Relaxed structures from a DFT study of gaseous As(iPr)Cl2; name: dichloro(isopropyl)arsine

They can include metastable forms and fragments. An ion may have rearranged or come apart. Learned potentials proposed many of the starting structures.

The neutral form of As(iPr)Cl2 (1 As, 3 C, 2 Cl and 7 H atoms, singlet), relaxed in ωB97X-D3(BJ):
13
pbc="F F F"
As 0.235 0.115 1.935
C -0.371 0.927 -0.845
C 0.51 0.012 -0.004
C 0.381 -1.464 -0.393
H -0.096 0.836 -1.909
H -0.262 1.98 -0.551
H -1.431 0.65 -0.744
H 1.566 0.324 -0.096
H -0.66 -1.808 -0.278
H 0.667 -1.607 -1.447
H 1.025 -2.115 0.22
Cl -1.927 -0.124 1.953
Cl 0.363 2.273 2.159

The cation of As(iPr)Cl2 (1 As, 3 C, 2 Cl and 7 H atoms, charge +1, doublet), relaxed in ωB97X-D3(BJ):
13
pbc="F F F"
As 0.115 0.264 1.846
C -0.362 0.936 -0.881
C 0.54 -0.006 -0.096
C 0.38 -1.488 -0.395
H -0.075 0.831 -1.941
H -0.228 1.991 -0.604
H -1.423 0.659 -0.792
H 1.596 0.313 -0.116
H -0.661 -1.821 -0.267
H 0.651 -1.645 -1.451
H 1.044 -2.117 0.215
Cl -1.897 -0.195 2.148
Cl 0.321 2.28 2.334

The anion of As(iPr)Cl2 (1 As, 3 C, 2 Cl and 7 H atoms, charge -1, doublet), relaxed in ωB97X-D3(BJ):
13
pbc="F F F"
As -0.146 0.418 1.965
C -0.501 0.916 -0.882
C 0.372 0.101 0.072
C 0.412 -1.381 -0.3
H -0.163 0.788 -1.928
H -0.453 1.989 -0.639
H -1.552 0.59 -0.818
H 1.395 0.505 0.049
H -0.594 -1.825 -0.273
H 0.824 -1.506 -1.319
H 1.051 -1.953 0.394
Cl -2.231 -0.853 1.632
Cl 1.586 2.211 2.048

The neutral form of As(iPr)Cl (1 As, 3 C, 1 Cl and 7 H atoms, doublet), relaxed in ωB97X-D3(BJ):
12
pbc="F F F"
As -0.866 -1.971 -0.279
C -0.737 0.683 0.894
C -0.447 -0.055 -0.412
C 0.982 0.18 -0.898
H -0.076 0.328 1.688
H -0.567 1.756 0.767
H -1.769 0.538 1.222
H -1.151 0.283 -1.182
H 1.174 -0.319 -1.851
H 1.164 1.25 -1.032
H 1.702 -0.196 -0.168
Cl 0.591 -2.477 1.251

The cation of As(iPr)Cl (1 As, 3 C, 1 Cl and 7 H atoms, charge +1, singlet), relaxed in ωB97X-D3(BJ):
12
pbc="F F F"
As 0.896 0.939 -1.456
C -0.745 -0.629 -0.858
C -0.286 0.585 0.002
C 0.211 0.262 1.396
H -0.371 -0.644 -1.934
H -0.36 -1.56 -0.445
H -1.824 -0.631 -1.011
H -1.048 1.365 -0.008
H 1.005 -0.486 1.377
H 0.585 1.159 1.89
H -0.616 -0.131 1.99
Cl 2.554 -0.228 -0.943

The anion of As(iPr)Cl (1 As, 3 C, 1 Cl and 7 H atoms, charge -1, singlet), relaxed in ωB97X-D3(BJ):
12
pbc="F F F"
As -1.811 0.581 -1.154
C -0.305 -0.989 0.848
C -0.148 -0.308 -0.51
C 1.077 0.604 -0.517
H -1.123 -1.713 0.828
H 0.619 -1.505 1.154
H -0.543 -0.242 1.611
H -0.016 -1.083 -1.281
H 1.985 0.071 -0.195
H 1.246 1.02 -1.512
H 0.917 1.442 0.168
Cl -1.898 2.121 0.561
